Relaxed structures from a DFT study of Al substituting for Sc at the coincidence interface of Al3Sc(111) with Ti-terminated TiN(111)

They can include metastable forms and reference structures, such as a clean host or a free molecule. Learned potentials proposed many of the starting structures, and made any amorphous part.

A periodic cell (Al55N36Sc17Ti48), relaxed in r2SCAN with the first 36 atoms held:
156
Lattice="8.6688 5.0049 0 -8.6688 5.0049 0 0 0 23.9776" pbc="T T T"
N -1.446 0.846 19.349
N 1.444 0.838 19.344
N -2.883 3.336 19.349
N -0.008 3.336 19.349
N 2.896 3.336 19.349
N 5.771 3.336 19.349
N -1.446 5.843 19.344
N 4.334 5.843 19.344
N -4.335 5.851 19.349
N 1.444 5.851 19.349
N 0.007 8.341 19.349
N 2.882 8.341 19.349
Ti 0.006 0.008 20.512
Ti 1.444 2.498 20.512
Ti -5.787 5.013 20.512
Ti -2.884 5.012 20.512
Ti -0.008 5.012 20.512
Ti 2.896 5.012 20.512
Ti 5.772 5.012 20.512
Ti -1.446 7.503 20.512
Ti 4.334 7.503 20.512
Ti -1.446 2.506 20.576
Ti 4.334 2.506 20.576
Ti 1.444 7.511 20.576
Al 0.046 1.645 22.808
Al 2.842 1.645 22.808
Al -7.225 4.228 22.808
Al -1.446 4.228 22.808
Al 4.334 4.228 22.808
Al -2.844 6.65 22.808
Al -0.047 6.65 22.808
Al 5.732 6.65 22.808
Al 2.936 6.65 22.808
Sc -4.335 4.174 23
Sc 1.444 4.174 23
Sc 7.223 4.174 23
Al 0.017 0.014 1.309
Sc -1.445 2.506 1.289
Al 1.444 2.484 1.309
Sc 4.335 2.505 1.288
Al -5.797 5.019 1.31
Al -2.873 5.019 1.305
Al -0.016 5.018 1.306
Al 2.905 5.019 1.306
Al 5.762 5.018 1.306
Al -1.445 7.489 1.305
Sc 1.445 7.511 1.288
Al 4.334 7.489 1.305
Al -1.446 0.843 3.685
Sc 1.443 0.838 3.686
Al -2.888 3.339 3.679
Al -0.005 3.339 3.686
Al 2.892 3.339 3.686
Al 5.774 3.339 3.679
Al -4.336 5.848 3.685
Sc -1.446 5.843 3.667
Al 1.443 5.848 3.678
Sc 4.333 5.843 3.667
Al 0.003 8.344 3.686
Al 2.883 8.344 3.687
Al -2.886 1.676 6.043
Al -1.446 4.17 6.044
Al 4.331 4.17 6.044
Al -2.897 6.682 6.043
Al 0.004 6.683 6.042
Al 2.88 6.683 6.042
Al 0 1.673 6.069
Al 2.886 1.674 6.068
Al -7.227 4.178 6.068
Sc -4.344 4.181 6.074
Sc 1.442 4.168 6.073
Sc 7.228 4.182 6.074
Al -4.353 2.542 8.425
Sc -1.485 2.529 8.416
Sc 4.368 2.53 8.417
Al -2.928 5.009 8.425
Al 0.015 4.981 8.424
Al 2.868 4.981 8.425
Al 5.811 5.01 8.424
Al -1.431 7.547 8.425
Sc 1.441 7.474 8.416
Al 0.024 0.021 8.524
Al 1.442 2.48 8.524
Al -5.81 5.027 8.524
Sc -1.448 5.846 10.683
Sc 4.332 5.846 10.684
Al 1.444 0.838 10.92
Al 0.032 3.333 10.875
Al 2.853 3.333 10.875
Al -5.773 3.376 10.877
Al -2.959 3.381 10.87
Al 5.844 3.381 10.871
Al -4.362 5.822 10.875
Al 1.442 5.769 10.871
Al 7.247 5.822 10.874
Al -0.011 8.381 10.876
Ti -1.463 2.517 13.11
Ti 4.349 2.517 13.11
Ti 1.443 7.495 13.111
Ti 0.004 0.008 13.152
Ti -4.346 2.521 13.159
Ti 1.444 2.502 13.151
Ti -5.785 5.013 13.153
Ti -2.908 5.013 13.158
Ti 0.005 4.994 13.158
Ti 2.882 4.994 13.158
Ti 5.795 5.013 13.158
Ti -1.435 7.526 13.158
N -2.889 1.678 14.329
N -0.009 1.678 14.324
N 2.896 1.678 14.324
N -4.339 4.178 14.331
N -1.45 4.172 14.328
N 1.444 4.171 14.331
N 4.337 4.172 14.328
N 7.227 4.178 14.331
N -2.893 6.683 14.329
N 0.004 6.677 14.328
N 2.883 6.677 14.329
N 1.444 9.171 14.323
Ti -1.443 0.837 15.557
Ti 1.444 0.838 15.559
Ti -5.78 3.344 15.558
Ti -2.893 3.342 15.56
Ti 0.002 3.339 15.557
Ti 2.886 3.339 15.558
Ti 5.781 3.342 15.559
Ti -4.338 5.842 15.557
Ti -1.445 5.843 15.555
Ti 1.444 5.841 15.559
Ti 4.334 5.843 15.555
Ti -0.001 8.348 15.558
N -0.001 0.005 16.836
N -4.337 2.507 16.837
N -1.448 2.508 16.837
N 1.444 2.506 16.836
N 4.335 2.508 16.837
N -5.781 5.009 16.836
N -2.892 5.01 16.837
N -0.001 5.007 16.837
N 2.889 5.007 16.837
N 5.78 5.01 16.837
N -1.444 7.512 16.837
N 1.444 7.51 16.837
Ti -2.893 1.672 18.116
Ti 0 1.672 18.115
Ti 2.887 1.672 18.116
Ti -7.225 4.176 18.116
Ti -4.336 4.175 18.119
Ti -1.447 4.178 18.117
Ti 1.444 4.175 18.119
Ti 4.334 4.178 18.117
Ti 7.223 4.176 18.119
Ti -2.888 6.677 18.116
Ti -0.004 6.676 18.116
Ti 2.891 6.676 18.116

A periodic cell (Al55N36Sc17Ti48), relaxed in r2SCAN with the first 36 atoms held:
156
Lattice="8.6688 5.0049 0 -8.6688 5.0049 0 0 0 23.9776" pbc="T T T"
N -1.446 0.846 19.349
N 1.444 0.838 19.344
N -2.883 3.336 19.349
N -0.008 3.336 19.349
N 2.896 3.336 19.349
N 5.771 3.336 19.349
N -1.446 5.843 19.344
N 4.334 5.843 19.344
N -4.335 5.851 19.349
N 1.444 5.851 19.349
N 0.007 8.341 19.349
N 2.882 8.341 19.349
Ti 0.006 0.008 20.512
Ti 1.444 2.498 20.512
Ti -5.787 5.013 20.512
Ti -2.884 5.012 20.512
Ti -0.008 5.012 20.512
Ti 2.896 5.012 20.512
Ti 5.772 5.012 20.512
Ti -1.446 7.503 20.512
Ti 4.334 7.503 20.512
Ti -1.446 2.506 20.576
Ti 4.334 2.506 20.576
Ti 1.444 7.511 20.576
Al 0.046 1.645 22.808
Al 2.842 1.645 22.808
Al -7.225 4.228 22.808
Al -1.446 4.228 22.808
Al 4.334 4.228 22.808
Al -2.844 6.65 22.808
Al -0.047 6.65 22.808
Al 5.732 6.65 22.808
Al 2.936 6.65 22.808
Sc -4.335 4.174 23
Sc 1.444 4.174 23
Sc 7.223 4.174 23
Al 0.017 0.014 1.302
Sc -1.444 2.505 1.309
Al 1.444 2.482 1.301
Sc 4.335 2.505 1.284
Al -5.796 5.018 1.296
Al -2.871 5.018 1.301
Al -0.017 5.018 1.303
Al 2.907 5.019 1.296
Al 5.763 5.019 1.303
Al -1.445 7.487 1.295
Sc 1.446 7.509 1.285
Al 4.336 7.487 1.301
Al -1.446 0.842 3.693
Al -2.886 3.338 3.694
Al -0.005 3.338 3.695
Al 2.892 3.335 3.671
Al 5.773 3.34 3.673
Sc -7.219 5.838 3.653
Al -4.332 5.847 3.672
Sc -1.445 5.848 3.652
Al 1.441 5.847 3.672
Sc 4.329 5.839 3.654
Al 0.005 8.345 3.671
Al 2.886 8.339 3.673
Al 2.884 1.683 6.033
Sc -4.366 4.191 6.041
Sc 1.474 4.191 6.042
Al 4.347 4.172 6.034
Al -2.899 6.665 6.033
Al 0.007 6.665 6.034
Al 2.893 6.689 6.034
Sc -1.447 9.148 6.042
Al 1.431 9.177 6.034
Al -2.851 1.695 6.094
Al -0.039 1.695 6.095
Al -1.446 4.129 6.092
Al -0.044 0.037 8.398
Al -4.284 2.531 8.402
Al 1.393 2.532 8.401
Sc 4.331 2.508 8.418
Al -5.757 4.995 8.406
Al -2.883 4.954 8.399
Al -0.01 4.957 8.399
Al 2.864 4.994 8.408
Al 5.818 5.041 8.397
Al -1.446 7.546 8.41
Sc 1.443 7.514 8.421
Al -1.445 2.507 8.613
Sc -7.198 5.829 10.679
Sc 4.306 5.83 10.679
Sc -1.446 5.874 10.68
Al -5.731 3.369 10.863
Al -2.944 3.373 10.886
Al 0.053 3.374 10.888
Al 2.839 3.368 10.863
Al 5.824 3.372 10.863
Al -4.334 5.79 10.864
Al 1.441 5.791 10.862
Al 7.221 5.784 10.888
Al -0.049 8.377 10.861
Ti -1.446 2.509 13.098
Ti 4.333 2.509 13.095
Ti 1.444 7.514 13.094
Ti -0.005 0.004 13.17
Ti -4.335 2.512 13.171
Ti 1.444 2.512 13.171
Ti -5.767 5.003 13.162
Ti -2.894 5.009 13.169
Ti 0.003 5.009 13.17
Ti 2.875 5.003 13.162
Ti 5.782 5.009 13.17
Ti -1.446 7.529 13.163
N -2.883 1.678 14.331
N -0.009 1.678 14.332
N 2.897 1.677 14.329
N -4.332 4.175 14.337
N -1.446 4.167 14.331
N 1.441 4.174 14.337
N 4.331 4.167 14.328
N 7.223 4.18 14.337
N -2.898 6.684 14.329
N 0.006 6.685 14.329
N 2.88 6.681 14.329
N 1.445 9.172 14.328
Ti -1.445 0.838 15.562
Ti 1.445 0.838 15.559
Ti -5.778 3.342 15.56
Ti -2.891 3.341 15.563
Ti 0 3.341 15.562
Ti 2.887 3.342 15.561
Ti 5.78 3.342 15.561
Ti -4.335 5.842 15.56
Ti -1.445 5.844 15.559
Ti 1.444 5.842 15.56
Ti 4.333 5.843 15.559
Ti -0.003 8.346 15.561
N -0.001 0.004 16.839
N -4.336 2.507 16.839
N -1.446 2.507 16.841
N 1.444 2.507 16.839
N 4.333 2.507 16.839
N -5.78 5.009 16.839
N -2.891 5.01 16.839
N -0.001 5.01 16.839
N 2.888 5.009 16.839
N 5.778 5.009 16.84
N -1.446 7.512 16.839
N 1.444 7.512 16.839
Ti -2.893 1.672 18.117
Ti 0.001 1.672 18.117
Ti 2.887 1.671 18.117
Ti -7.225 4.177 18.117
Ti -4.336 4.176 18.12
Ti -1.446 4.178 18.118
Ti 1.444 4.176 18.12
Ti 4.333 4.178 18.117
Ti 7.223 4.176 18.12
Ti -2.888 6.677 18.116
Ti -0.004 6.677 18.117
Ti 2.891 6.676 18.116

A periodic cell (Al54N36Sc18Ti48), relaxed in r2SCAN with the first 36 atoms held:
156
Lattice="8.6688 5.0049 0 -8.6688 5.0049 0 0 0 23.9776" pbc="T T T"
N -1.446 0.846 19.349
N 1.444 0.838 19.344
N -2.883 3.336 19.349
N -0.008 3.336 19.349
N 2.896 3.336 19.349
N 5.771 3.336 19.349
N -1.446 5.843 19.344
N 4.334 5.843 19.344
N -4.335 5.851 19.349
N 1.444 5.851 19.349
N 0.007 8.341 19.349
N 2.882 8.341 19.349
Ti 0.006 0.008 20.512
Ti 1.444 2.498 20.512
Ti -5.787 5.013 20.512
Ti -2.884 5.012 20.512
Ti -0.008 5.012 20.512
Ti 2.896 5.012 20.512
Ti 5.772 5.012 20.512
Ti -1.446 7.503 20.512
Ti 4.334 7.503 20.512
Ti -1.446 2.506 20.576
Ti 4.334 2.506 20.576
Ti 1.444 7.511 20.576
Al 0.046 1.645 22.808
Al 2.842 1.645 22.808
Al -7.225 4.228 22.808
Al -1.446 4.228 22.808
Al 4.334 4.228 22.808
Al -2.844 6.65 22.808
Al -0.047 6.65 22.808
Al 5.732 6.65 22.808
Al 2.936 6.65 22.808
Sc -4.335 4.174 23
Sc 1.444 4.174 23
Sc 7.223 4.174 23
Al 0.018 0.015 1.298
Sc -1.444 2.505 1.284
Al 1.445 2.482 1.297
Sc 4.335 2.505 1.284
Al -5.797 5.019 1.298
Al -2.872 5.02 1.298
Al -0.018 5.019 1.299
Al 2.907 5.02 1.298
Al 5.762 5.019 1.299
Al -1.445 7.487 1.297
Sc 1.445 7.51 1.284
Al 4.334 7.487 1.297
Al -1.446 0.843 3.671
Sc 1.444 0.838 3.652
Al -2.886 3.338 3.671
Al -0.005 3.339 3.671
Al 2.893 3.338 3.671
Al 5.774 3.339 3.671
Al -4.335 5.848 3.671
Sc -1.446 5.843 3.652
Al 1.444 5.849 3.671
Sc 4.334 5.843 3.652
Al 0.003 8.343 3.671
Al 2.884 8.344 3.671
Al -2.887 1.676 6.03
Al -0.006 1.676 6.03
Al 2.892 1.676 6.029
Al -7.226 4.171 6.03
Sc -4.336 4.177 6.049
Al -1.447 4.171 6.03
Sc 1.443 4.177 6.049
Al 4.333 4.171 6.03
Sc 7.222 4.177 6.049
Al -2.896 6.681 6.03
Al 0.003 6.681 6.03
Al 2.883 6.681 6.03
Al -4.337 2.532 8.404
Sc -1.448 2.509 8.418
Al 1.442 2.532 8.404
Sc 4.331 2.509 8.418
Al -5.765 5.001 8.402
Al -2.91 5 8.403
Al 0.015 5.001 8.402
Al 2.869 5 8.403
Al 5.794 5.001 8.402
Al 8.648 5 8.403
Al -1.447 7.537 8.404
Sc 1.442 7.514 8.418
Sc 1.443 0.841 10.678
Sc -1.447 5.846 10.678
Sc 4.332 5.846 10.678
Al -5.735 3.37 10.872
Al -2.938 3.369 10.871
Al 0.044 3.37 10.872
Al 2.842 3.37 10.871
Al 5.823 3.37 10.872
Al -4.337 5.793 10.871
Al 1.442 5.793 10.871
Al 7.221 5.793 10.871
Al -0.048 8.374 10.871
Ti -1.446 2.508 13.104
Ti 4.333 2.508 13.104
Ti 1.443 7.513 13.104
Ti -4.335 2.515 13.168
Ti 1.444 2.515 13.168
Ti -5.774 5.007 13.168
Ti -2.897 5.007 13.167
Ti 0.005 5.006 13.168
Ti 2.882 5.006 13.167
Ti 5.785 5.006 13.168
Ti 8.662 5.007 13.168
Ti -1.445 7.52 13.168
N -2.884 1.677 14.331
N -0.009 1.677 14.331
N 2.896 1.677 14.331
N -4.335 4.175 14.335
N -1.446 4.168 14.33
N 1.444 4.176 14.335
N 4.333 4.167 14.33
N 7.223 4.175 14.335
N -2.898 6.682 14.331
N 0.006 6.682 14.331
N 2.881 6.682 14.331
N 1.444 9.172 14.331
Ti -1.445 0.836 15.562
Ti 1.444 0.838 15.559
Ti -5.778 3.342 15.562
Ti -2.892 3.342 15.563
Ti 0.002 3.342 15.562
Ti 2.886 3.342 15.563
Ti 5.781 3.342 15.562
Ti -4.335 5.841 15.562
Ti -1.445 5.843 15.559
Ti 1.444 5.841 15.562
Ti 4.334 5.843 15.559
Ti -0.003 8.347 15.563
N -0.001 0.004 16.84
N -4.335 2.507 16.84
N -1.446 2.507 16.84
N 1.444 2.507 16.84
N 4.333 2.507 16.84
N -5.78 5.009 16.84
N -2.89 5.009 16.84
N -0.001 5.009 16.84
N 2.889 5.009 16.84
N 5.778 5.009 16.84
N -1.446 7.512 16.84
N 1.444 7.512 16.84
Ti -2.893 1.671 18.117
Ti 0.001 1.672 18.117
Ti 2.886 1.671 18.117
Ti -7.225 4.177 18.118
Ti -4.336 4.176 18.12
Ti -1.446 4.178 18.118
Ti 1.444 4.176 18.12
Ti 4.333 4.177 18.118
Ti 7.223 4.175 18.12
Ti -2.888 6.677 18.117
Ti -0.003 6.676 18.117
Ti 2.891 6.677 18.117

A slab (Al55N36Sc17Ti48, net moment 7.5 μB), relaxed in r2SCAN with the first 36 atoms held:
156
Lattice="8.6688 5.0049 0 -8.6688 5.0049 0 0 0 34.71" pbc="T T F"
N -1.446 0.846 12.681
N 1.444 0.838 12.676
N -2.883 3.336 12.681
N -0.008 3.336 12.681
N 2.896 3.336 12.681
N 5.771 3.336 12.681
N -1.446 5.843 12.676
N 4.333 5.843 12.676
N -4.336 5.851 12.681
N 1.444 5.851 12.681
N 0.006 8.341 12.681
N 2.881 8.341 12.681
Ti 0.006 0.007 13.844
Ti 1.444 2.498 13.844
Ti -5.787 5.012 13.844
Ti -2.884 5.012 13.844
Ti -0.008 5.012 13.844
Ti 2.895 5.012 13.844
Ti 5.772 5.012 13.844
Ti -1.446 7.503 13.844
Ti 4.333 7.503 13.844
Ti -1.446 2.506 13.908
Ti 4.334 2.506 13.908
Ti 1.444 7.511 13.908
Al 0.046 1.645 16.14
Al 2.842 1.645 16.14
Al -7.225 4.228 16.14
Al -1.446 4.228 16.14
Al 4.334 4.228 16.14
Al -2.844 6.65 16.14
Al -0.048 6.65 16.14
Al 5.732 6.65 16.14
Al 2.935 6.65 16.14
Sc -4.336 4.174 16.332
Sc 1.444 4.174 16.332
Sc 7.223 4.174 16.332
Ti 0 0.002 6.5
Ti -4.335 2.505 6.499
Ti -1.445 2.505 6.501
Ti 1.445 2.505 6.499
Ti 4.334 2.505 6.501
Ti -5.78 5.007 6.5
Ti -2.89 5.007 6.499
Ti 0 5.007 6.499
Ti 2.889 5.007 6.499
Ti 5.779 5.007 6.499
Ti -1.445 7.51 6.499
Ti 1.445 7.51 6.501
N -2.89 1.672 7.663
N -0.001 1.671 7.663
N 2.889 1.672 7.663
N -7.225 4.174 7.663
N -4.335 4.174 7.662
N -1.446 4.174 7.663
N 1.444 4.174 7.662
N 4.334 4.174 7.663
N 7.223 4.174 7.662
N -2.89 6.676 7.663
N -0.001 6.677 7.663
N 2.889 6.676 7.663
Ti -1.446 0.837 8.894
Ti 1.444 0.837 8.891
Ti -5.78 3.34 8.893
Ti -2.891 3.34 8.893
Ti 0 3.34 8.893
Ti 2.888 3.34 8.893
Ti 5.779 3.34 8.893
Ti -4.335 5.842 8.893
Ti -1.445 5.842 8.891
Ti 1.444 5.842 8.893
Ti 4.334 5.842 8.891
Ti -0.001 8.345 8.894
N -0.002 0.003 10.173
N -4.335 2.507 10.173
N -1.446 2.506 10.175
N 1.444 2.507 10.173
N 4.334 2.506 10.175
N -5.779 5.008 10.173
N -2.891 5.008 10.173
N 0 5.008 10.173
N 2.888 5.008 10.173
N 5.779 5.008 10.173
N -1.446 7.512 10.173
N 1.444 7.511 10.175
Ti -2.892 1.671 11.452
Ti 0 1.671 11.452
Ti 2.887 1.671 11.452
Ti -7.225 4.176 11.452
Ti -4.335 4.174 11.453
Ti -1.446 4.176 11.451
Ti 1.444 4.175 11.453
Ti 4.333 4.176 11.452
Ti 7.223 4.175 11.453
Ti -2.889 6.676 11.452
Ti -0.002 6.676 11.452
Ti 2.89 6.676 11.451
Al 0.015 0.017 18.613
Sc -1.447 2.508 18.589
Al 1.443 2.486 18.612
Sc 4.334 2.507 18.589
Al -5.798 5.021 18.614
Al -2.874 5.022 18.609
Al -0.018 5.02 18.611
Al 2.904 5.021 18.61
Al 5.761 5.02 18.611
Al -1.446 7.49 18.609
Sc 1.443 7.511 18.59
Al 4.332 7.489 18.608
Al -1.448 0.846 20.983
Sc 1.442 0.842 20.985
Al -5.786 3.342 20.985
Al -2.892 3.343 20.979
Al -0.005 3.344 20.984
Al 2.888 3.344 20.984
Al 5.774 3.343 20.981
Sc -1.448 5.846 20.963
Sc 4.332 5.847 20.964
Al -4.337 5.851 20.983
Al 1.442 5.85 20.981
Al -0.002 8.347 20.984
Al -2.897 1.676 23.34
Al -1.449 4.185 23.342
Al 4.33 4.185 23.342
Al -2.891 6.682 23.341
Al -0.006 6.683 23.34
Al 2.887 6.683 23.34
Al -0.005 1.679 23.362
Al 2.886 1.679 23.364
Al -7.229 4.18 23.365
Sc -4.344 4.185 23.355
Sc 1.44 4.176 23.357
Sc 7.223 4.186 23.355
Al -4.361 2.546 25.74
Sc -1.5 2.544 25.668
Sc 4.376 2.544 25.669
Al -2.929 5.021 25.742
Al 0.007 4.989 25.742
Al 2.87 4.987 25.743
Al 5.806 5.022 25.741
Sc 1.439 7.466 25.672
Al -1.432 7.55 25.742
Al -0.001 0.019 25.821
Al 1.44 2.508 25.818
Al -5.792 5.022 25.819
Sc -1.451 5.858 28.043
Sc 4.326 5.858 28.041
Al -1.421 0.838 28.142
Al 0.016 3.333 28.149
Al 2.862 3.334 28.143
Al -5.791 3.388 28.144
Al -4.372 5.845 28.148
Al -0.004 8.39 28.145
Al -2.952 3.388 28.194
Al 5.825 3.386 28.203
Al 1.436 5.797 28.207
Al 1.44 0.848 28.262

A slab (Al55N36Sc17Ti48, net moment 6.1 μB), relaxed in r2SCAN with the first 36 atoms held:
156
Lattice="8.6688 5.0049 0 -8.6688 5.0049 0 0 0 34.71" pbc="T T F"
N -1.446 0.846 12.681
N 1.444 0.838 12.676
N -2.883 3.336 12.681
N -0.008 3.336 12.681
N 2.896 3.336 12.681
N 5.771 3.336 12.681
N -1.446 5.843 12.676
N 4.333 5.843 12.676
N -4.336 5.851 12.681
N 1.444 5.851 12.681
N 0.006 8.341 12.681
N 2.881 8.341 12.681
Ti 0.006 0.007 13.844
Ti 1.444 2.498 13.844
Ti -5.787 5.012 13.844
Ti -2.884 5.012 13.844
Ti -0.008 5.012 13.844
Ti 2.895 5.012 13.844
Ti 5.772 5.012 13.844
Ti -1.446 7.503 13.844
Ti 4.333 7.503 13.844
Ti -1.446 2.506 13.908
Ti 4.334 2.506 13.908
Ti 1.444 7.511 13.908
Al 0.046 1.645 16.14
Al 2.842 1.645 16.14
Al -7.225 4.228 16.14
Al -1.446 4.228 16.14
Al 4.334 4.228 16.14
Al -2.844 6.65 16.14
Al -0.048 6.65 16.14
Al 5.732 6.65 16.14
Al 2.935 6.65 16.14
Sc -4.336 4.174 16.332
Sc 1.444 4.174 16.332
Sc 7.223 4.174 16.332
Al 1.444 0.836 4.427
Ti 0.002 0.004 6.514
Ti -4.331 2.513 6.491
Ti -1.422 2.491 6.485
Ti 1.445 2.503 6.514
Ti 4.311 2.491 6.485
Ti -5.781 5.008 6.515
Ti -2.895 4.999 6.492
Ti 0.009 5.007 6.492
Ti 2.88 5.007 6.49
Ti 5.784 5 6.492
Ti -1.45 7.518 6.491
Ti 1.445 7.537 6.486
N -2.888 1.671 7.651
N -0.003 1.673 7.679
N 2.891 1.672 7.679
N -7.225 4.172 7.679
N -4.327 4.169 7.667
N -1.444 4.172 7.651
N 1.444 4.183 7.667
N 4.332 4.172 7.651
N 7.215 4.169 7.667
N -2.893 6.676 7.652
N 0 6.679 7.652
N 2.888 6.678 7.652
Ti 1.444 0.837 8.901
Ti -5.772 3.338 8.898
Ti -2.887 3.338 8.887
Ti 0.002 3.347 8.897
Ti 2.886 3.347 8.897
Ti 5.776 3.338 8.887
Ti -4.33 5.836 8.898
Ti -1.445 5.842 8.882
Ti 1.445 5.846 8.887
Ti 4.334 5.842 8.882
Ti 7.218 5.836 8.897
Ti -0.009 8.343 8.898
N -4.332 2.505 10.171
N -1.443 2.505 10.173
N 1.444 2.51 10.177
N 4.331 2.505 10.173
N -5.776 5.006 10.177
N -2.888 5.006 10.171
N 0 5.011 10.171
N 2.888 5.011 10.171
N 5.776 5.006 10.171
N 8.664 5.006 10.177
N -1.449 7.51 10.171
N 1.444 7.513 10.173
Ti -2.889 6.676 11.45
Ti -2.892 1.671 11.45
Ti 0 1.671 11.451
Ti 2.887 1.671 11.452
Ti -7.225 4.176 11.452
Ti -4.334 4.174 11.453
Ti -1.446 4.176 11.45
Ti 1.444 4.176 11.453
Ti 4.334 4.176 11.45
Ti 7.222 4.174 11.453
Ti -0.002 6.676 11.45
Ti 2.89 6.676 11.45
Al 0.017 0.017 18.611
Sc -1.446 2.507 18.59
Al 1.443 2.483 18.61
Sc 4.333 2.507 18.591
Al -5.798 5.021 18.612
Al -2.872 5.022 18.609
Al -0.019 5.021 18.61
Al 2.906 5.022 18.609
Al 5.76 5.021 18.611
Al -1.446 7.488 18.607
Sc 1.443 7.511 18.591
Al 4.332 7.488 18.608
Al -1.447 0.846 20.984
Sc 1.442 0.841 20.971
Al -5.786 3.342 20.985
Al -2.89 3.342 20.981
Al -0.005 3.342 20.984
Al 2.889 3.342 20.983
Al 5.772 3.343 20.982
Sc -1.448 5.846 20.966
Sc 4.332 5.846 20.965
Al -4.338 5.851 20.984
Al 1.442 5.851 20.981
Al -0.001 8.348 20.983
Al -2.889 1.675 23.335
Al -1.444 4.178 23.338
Al 4.326 4.179 23.337
Al -2.897 6.679 23.339
Al -0.006 6.688 23.337
Al 2.887 6.688 23.337
Al -0.002 1.677 23.352
Al 2.884 1.676 23.351
Al -7.228 4.183 23.352
Sc -4.344 4.185 23.358
Sc 1.44 4.174 23.362
Sc 7.225 4.185 23.36
Al -4.348 2.547 25.731
Sc -1.465 2.523 25.667
Sc 4.34 2.524 25.667
Al -2.926 5.009 25.736
Al 0.013 4.998 25.735
Al 2.862 4.997 25.734
Al 5.8 5.01 25.733
Sc 1.438 7.505 25.668
Al -1.446 7.551 25.733
Al -5.81 5.031 25.846
Al 0.017 0.026 25.851
Al 1.439 2.487 25.851
Sc -1.455 5.857 28.029
Sc 4.325 5.858 28.026
Al -5.703 3.362 28.087
Al 0.035 3.423 28.095
Al 2.837 3.424 28.091
Al -4.308 5.78 28.091
Al 7.178 5.781 28.09
Al -0.096 8.362 28.091
Al -2.896 3.352 28.197
Al 5.765 3.353 28.2
Al 1.436 5.862 28.197

A slab (Al55N36Sc17Ti48, net moment 7.5 μB), relaxed in r2SCAN with the first 36 atoms held:
156
Lattice="8.6688 5.0049 0 -8.6688 5.0049 0 0 0 34.71" pbc="T T F"
N -1.446 0.846 12.681
N 1.444 0.838 12.676
N -2.883 3.336 12.681
N -0.008 3.336 12.681
N 2.896 3.336 12.681
N 5.771 3.336 12.681
N -1.446 5.843 12.676
N 4.333 5.843 12.676
N -4.336 5.851 12.681
N 1.444 5.851 12.681
N 0.006 8.341 12.681
N 2.881 8.341 12.681
Ti 0.006 0.007 13.844
Ti 1.444 2.498 13.844
Ti -5.787 5.012 13.844
Ti -2.884 5.012 13.844
Ti -0.008 5.012 13.844
Ti 2.895 5.012 13.844
Ti 5.772 5.012 13.844
Ti -1.446 7.503 13.844
Ti 4.333 7.503 13.844
Ti -1.446 2.506 13.908
Ti 4.334 2.506 13.908
Ti 1.444 7.511 13.908
Al 0.046 1.645 16.14
Al 2.842 1.645 16.14
Al -7.225 4.228 16.14
Al -1.446 4.228 16.14
Al 4.334 4.228 16.14
Al -2.844 6.65 16.14
Al -0.048 6.65 16.14
Al 5.732 6.65 16.14
Al 2.935 6.65 16.14
Sc -4.336 4.174 16.332
Sc 1.444 4.174 16.332
Sc 7.223 4.174 16.332
Ti 0 0.002 6.499
Ti -4.335 2.505 6.499
Ti -1.445 2.505 6.501
Ti 1.445 2.505 6.499
Ti 4.334 2.505 6.501
Ti -5.779 5.007 6.499
Ti -2.89 5.007 6.499
Ti 0 5.007 6.499
Ti 2.889 5.007 6.499
Ti 5.779 5.007 6.499
Ti -1.445 7.509 6.499
Ti 1.445 7.51 6.501
N -2.89 1.672 7.662
N -0.001 1.671 7.663
N 2.889 1.672 7.662
N -7.225 4.174 7.662
N -4.335 4.174 7.662
N -1.446 4.174 7.662
N 1.444 4.174 7.662
N 4.334 4.174 7.662
N 7.223 4.174 7.662
N -2.89 6.676 7.663
N -0.001 6.676 7.662
N 2.889 6.676 7.663
Ti -1.446 0.837 8.893
Ti 1.444 0.837 8.891
Ti -5.78 3.34 8.893
Ti -2.891 3.34 8.894
Ti 0 3.34 8.893
Ti 2.888 3.34 8.893
Ti 5.779 3.34 8.893
Ti -4.335 5.842 8.893
Ti -1.446 5.842 8.891
Ti 1.444 5.842 8.893
Ti 4.334 5.842 8.891
Ti -0.001 8.345 8.893
N -0.002 0.003 10.173
N -4.335 2.507 10.173
N -1.446 2.506 10.175
N 1.444 2.507 10.173
N 4.334 2.506 10.175
N -5.779 5.008 10.173
N -2.892 5.008 10.173
N 0 5.008 10.173
N 2.888 5.008 10.173
N 5.779 5.008 10.173
N -1.446 7.512 10.173
N 1.444 7.511 10.175
Ti -2.892 1.671 11.451
Ti 0 1.671 11.451
Ti 2.887 1.671 11.451
Ti -7.225 4.176 11.451
Ti -4.335 4.174 11.453
Ti -1.446 4.176 11.451
Ti 1.443 4.175 11.453
Ti 4.333 4.176 11.452
Ti 7.223 4.175 11.453
Ti -2.89 6.676 11.451
Ti -0.002 6.676 11.451
Ti 2.89 6.677 11.451
Al 0.017 0.017 18.609
Sc -1.446 2.507 18.617
Al 1.443 2.483 18.608
Sc 4.333 2.507 18.59
Al -5.797 5.019 18.607
Al -2.872 5.023 18.609
Al -0.02 5.021 18.611
Al 2.904 5.021 18.606
Al 5.76 5.021 18.611
Al -1.446 7.489 18.605
Sc 1.444 7.512 18.591
Al 4.332 7.487 18.608
Al -1.449 0.848 21
Sc 1.444 0.84 20.963
Al -5.785 3.34 20.98
Al -2.889 3.342 21.001
Al -0.008 3.341 21.001
Al 2.887 3.34 20.979
Al 5.771 3.345 20.98
Sc -1.448 5.848 20.963
Sc 4.329 5.846 20.964
Al -4.335 5.851 20.979
Al 1.44 5.852 20.98
Al 0 8.35 20.979
Al 2.878 1.685 23.343
Al -7.24 4.182 23.345
Sc -4.368 4.198 23.339
Sc 1.468 4.197 23.339
Al 4.339 4.182 23.344
Al -2.897 6.674 23.344
Al 0 6.674 23.345
Al 2.892 6.692 23.345
Sc -1.451 9.156 23.337
Al -2.87 1.694 23.399
Al -0.027 1.692 23.398
Al -1.449 4.152 23.398
Al -0.036 0.035 25.732
Al -4.305 2.541 25.734
Al 1.403 2.539 25.733
Sc 4.324 2.518 25.678
Al -5.747 4.996 25.741
Al -2.894 4.979 25.737
Al -0.011 4.983 25.735
Al 2.84 4.994 25.744
Al 5.8 5.041 25.733
Sc 1.439 7.524 25.68
Al -1.452 7.573 25.742
Al -1.452 2.519 25.797
Sc -7.195 5.841 28.039
Sc 4.288 5.841 28.04
Sc -1.455 5.906 28.04
Al -1.454 0.86 28.149
Al -2.896 3.359 28.147
Al -0.011 3.357 28.148
Al -5.76 3.358 28.186
Al 2.853 3.356 28.179
Al 5.782 3.384 28.18
Al -4.325 5.844 28.189
Al 1.421 5.84 28.186
Al -0.026 8.39 28.172
